Relaxed crystal structures

Lu2Si2O7 (C2/m), relaxed in r2SCAN+rVV10:
{"group": "C2/m", "cell": {"a": 6.767, "b": 8.817, "c": 4.717, "beta": 101.91}, "sites": [["Lu", "4g", 0, 0.3067, 0], ["Si", "4i", 0.2204, 0, 0.4126], ["O", "2c", 0, 0, 0.5], ["O", "4i", 0.3842, 0, 0.7163], ["O", "8j", 0.2373, 0.1518, 0.2213]]}

Si2O(BO3)2 (Cm), relaxed in r2SCAN+rVV10:
{"group": "Cm", "cell": {"a": 9.06, "b": 10.154, "c": 4.634, "beta": 122.6}, "sites": [["Si", "4b", 0.013, 0.1518, 0.021], ["B", "4b", 0.3314, 0.2896, 0.3183], ["O", "2a", 0.0587, 0, 0.1349], ["O", "4b", 0.1826, 0.2394, 0.2782], ["O", "4b", 0.8501, 0.202, 0.046], ["O", "4b", 0.9621, 0.1656, 0.6301]]}

Si2O(BO3)2 (Pnn2), relaxed in r2SCAN+rVV10:
{"group": "Pnn2", "cell": {"a": 7.168, "b": 8.011, "c": 4.698}, "sites": [["Si", "4c", 0.1246, 0.1644, 0], ["B", "4c", 1.0022, 0.3056, 0.4883], ["O", "2a", 0, 0, 0.0468], ["O", "4c", 0.3395, 0.1225, 0.0803], ["O", "4c", 0.0453, 0.3095, 0.2059], ["O", "4c", 0.1188, 0.2259, 0.6725]]}

Ba2Nb2O7 (Cmc21), relaxed in r2SCAN+rVV10:
{"group": "Cmc2_1", "cell": {"a": 4.039, "b": 26.868, "c": 5.916}, "sites": [["Ba", "4a", 0, 0.0529, 0], ["Ba", "4a", 0, 0.1978, 0.4605], ["Nb", "4a", 0, 0.3347, 0.4729], ["Nb", "4a", 0, 0.4411, 0.9954], ["O", "4a", 0, 0.052, 0.5137], ["O", "4a", 0, 0.1542, 0.9909], ["O", "4a", 0, 0.2873, 0.6956], ["O", "4a", 0, 0.2924, 0.2361], ["O", "4a", 0, 0.3925, 0.7733], ["O", "4a", 0, 0.4003, 0.2667], ["O", "4a", 0, 0.4969, 0.7723]]}

Ra2Nb2O7 (Cmc21), relaxed in r2SCAN+rVV10:
{"group": "Cmc2_1", "cell": {"a": 4.015, "b": 27.486, "c": 6.234}, "sites": [["Ra", "4a", 0, 0.0504, 0], ["Ra", "4a", 0, 0.198, 0.4105], ["Nb", "4a", 0, 0.3349, 0.4335], ["Nb", "4a", 0, 0.4334, 0.9873], ["O", "4a", 0, 0.0586, 0.5222], ["O", "4a", 0, 0.1534, 0.9676], ["O", "4a", 0, 0.2864, 0.6376], ["O", "4a", 0, 0.2962, 0.202], ["O", "4a", 0, 0.3867, 0.7789], ["O", "4a", 0, 0.4021, 0.2724], ["O", "4a", 0, 0.4906, 0.8142]]}

Ra2Ta2O7 (Cmcm), relaxed in r2SCAN+rVV10:
{"group": "Cmcm", "cell": {"a": 4.062, "b": 27.033, "c": 6}, "sites": [["Ra", "4c", 0, 0.3051, 0.25], ["Ra", "4c", 0, 0.5535, 0.25], ["Ta", "4c", 0, 0.1653, 0.25], ["Ta", "4c", 0, 0.9421, 0.25], ["O", "4a", 0, 0, 0], ["O", "4c", 0, 0.4478, 0.25], ["O", "4c", 0, 0.6547, 0.25], ["O", "8f", 0, 0.1039, 0.5095], ["O", "8f", 0, 0.2105, 0.0257]]}

Lu2O(CO3)2 (P42/m), relaxed in r2SCAN+rVV10:
{"group": "P4_2/m", "cell": {"a": 7.701, "c": 5.31}, "sites": [["Lu", "4j", 0.184, 0.8694, 0], ["C", "4j", 0.4057, 0.1572, 0], ["O", "2e", 0, 0, 0.25], ["O", "4j", 0.548, 0.235, 0], ["O", "8k", 0.3289, 0.1074, 0.2066]]}

La2O(CO3)2 (P42/m), relaxed in r2SCAN+rVV10:
{"group": "P4_2/m", "cell": {"a": 8.243, "c": 5.764}, "sites": [["La", "4j", 0.1843, 0.8594, 0], ["C", "4j", 0.4018, 0.1487, 0], ["O", "2e", 0, 0, 0.25], ["O", "4j", 0.5353, 0.2215, 0], ["O", "8k", 0.3299, 0.1053, 0.1914]]}

Ba2Nb2O7 (Cmc21), relaxed in PBEsol:
{"group": "Cmc2_1", "cell": {"a": 4.024, "b": 27.081, "c": 5.881}, "sites": [["Ba", "4a", 0, 0.0524, 0], ["Ba", "4a", 0, 0.2025, 0.4576], ["Nb", "4a", 0, 0.3371, 0.4735], ["Nb", "4a", 0, 0.4419, 0.9956], ["O", "4a", 0, 0.0509, 0.5158], ["O", "4a", 0, 0.1528, 0.9946], ["O", "4a", 0, 0.2886, 0.6942], ["O", "4a", 0, 0.2946, 0.2352], ["O", "4a", 0, 0.394, 0.7715], ["O", "4a", 0, 0.4015, 0.2704], ["O", "4a", 0, 0.4972, 0.773]]}

Ba2Nb2O7 (Pnma), relaxed in r2SCAN+rVV10:
{"group": "Pnma", "cell": {"a": 5.905, "b": 4.041, "c": 26.83}, "sites": [["Ba", "4c", 0.275, 0.75, 0.1968], ["Ba", "4c", 0.7441, 0.75, 0.0526], ["Nb", "4c", 0.2521, 0.25, 0.0843], ["Nb", "4c", 0.7709, 0.25, 0.1914], ["O", "4c", 0.7879, 0.75, 0.1982], ["O", "4c", 0.2661, 0.75, 0.0955], ["O", "4c", 0.4804, 0.25, 0.0384], ["O", "4c", 0.0198, 0.25, 0.0405], ["O", "4c", 0.5454, 0.25, 0.1433], ["O", "4c", 0.0383, 0.25, 0.1493], ["O", "4c", 0.5468, 0.25, 0.2476]]}

Ba2Nb2O7 (Imma), relaxed in r2SCAN+rVV10:
{"group": "Imma", "cell": {"a": 7.649, "b": 10.695, "c": 7.929}, "sites": [["Ba", "4a", 0, 0, 0], ["Ba", "4d", 0.25, 0.25, 0.75], ["Nb", "4c", 0.25, 0.25, 0.25], ["Nb", "4b", 0, 0, 0.5], ["O", "4e", 0, 0.25, 0.1629], ["O", "8h", 0, 0.4092, 0.7098], ["O", "16j", 0.1903, 0.3812, 0.4187]]}
